Relaxed crystal structures

Si8C8H3 (P63), relaxed in r2SCAN:
{"group": "P6_3", "cell": {"a": 13.436, "c": 5.066}, "sites": [["Si", "2b", "1/3", "2/3", 0], ["C", "2b", "1/3", "2/3", 0.3756], ["Si", "6c", 0.7512, 0.7156, 0.0032], ["C", "6c", 0.7499, 0.7141, 0.3742], ["Si", "6c", 0.228, 0.4044, 0.0015], ["C", "6c", 0.228, 0.4041, 0.3757], ["Si", "6c", 0.3869, 0.2986, 0.0016], ["C", "6c", 0.3867, 0.2987, 0.3758], ["Si", "6c", 0.439, 0.9297, 0.0005], ["C", "6c", 0.4388, 0.9296, 0.3762], ["Si", "6c", 0.5441, 0.1932, 0.0004], ["C", "6c", 0.5441, 0.1933, 0.3759], ["H", "6c", 0.8495, 0.8281, 0.9158], ["H", "6c", 0.8218, 0.7963, 0.4409]]}

HgSi3C3 (Pm-3n), relaxed in r2SCAN:
{"group": "Pm-3n", "cell": {"a": 5.496}, "sites": [["Hg", "2a", 0, 0, 0], ["Si", "6c", 0.25, 0, 0.5], ["C", "6d", 0.25, 0.5, 0]]}

ScSi3C3 (C2/m), relaxed in r2SCAN:
{"group": "C2/m", "cell": {"a": 5.338, "b": 9.244, "c": 7.09, "beta": 104.37}, "sites": [["Sc", "4g", 0, 0.3334, 0], ["Si", "4i", 0.4352, 0, 0.3269], ["Si", "8j", 0.446, 0.339, 0.3268], ["C", "4i", 0.7341, 0, 0.2273], ["C", "8j", 0.7497, 0.3288, 0.2345]]}
